Crystal record: Fr2AuCl5 (P4/mmm)

This crystal was built from Fr2CuF5 (P4/mmm; itself a constructed crystal) by replacing F by Cl, then replacing Cu by Au.

The geometry is from PBEsol (our DFT code, 480 eV cutoff) under symmetry constraints. Values from r2SCAN (our DFT code), the hybrid HSE06 (our DFT code) and AM05 (VASP) follow a separate relaxation.

Computing times, on virtual CPUs of a shared AMD EPYC server
Method | k-points | One run
PBEsol (our DFT code) | 5×5×7 | 39 s on 1 CPU
AM05 (VASP) | 5×5×7 | not given
v2-sregTM (VASP) | 5×5×7 | not given
r2SCAN (our DFT code) | 5×5×7 | 26 s on 1 CPU
HSE06 (our DFT code) | 4×4×6 | 57 s on 6 CPUs
One run is the wall time to compute the 8-atom cell from scratch, at fixed geometry with those k-points, plus any analysis of its bands, orbitals and charges, which differs between methods.

The density of states is a broadened average over interpolated bands, and can be 20% or more from the value at the Fermi level itself.

The crystal is tetragonal (P4/mmm). Its primitive cell in extended XYZ format, in Å:
8
Lattice="7.13 0 0 0 7.13 0 0 0 5.3067" pbc="T T T"
Cl 0 0 2.653
Cl 1.692 1.692 0
Cl 5.438 5.438 0
Cl 5.438 1.692 0
Cl 1.692 5.438 0
Au 0 0 0
Fr 0 3.565 2.653
Fr 3.565 0 2.653

At 0 K, PBEsol finds no imaginary vibration at the zone centre.

Property | PBEsol | r2SCAN | HSE06 | AM05
Band gap (eV) | 0.00 | 0.20 | n/a | 0.15
Formation energy (eV/atom) | −1.196 | −1.369 | −1.217 | −1.100
Volume per atom (Å³) | 33.72 | 36.95 | 38.29 | 37.82
Bulk modulus (GPa) | 12 | 11 | 9 | n/a
Density of states at E_F (states/eV per atom) | 0.44 | n/a | n/a | n/a
Shear modulus (GPa) | 7 | 4 | 3 | n/a
Debye temperature from elasticity (K) | 120 | 98 | 83 | n/a
Highest phonon at Γ (cm⁻¹) | 279 | 321 | 332 | n/a

It has no band gap in PBEsol, and the states at the Fermi level are mainly Cl p and Au d.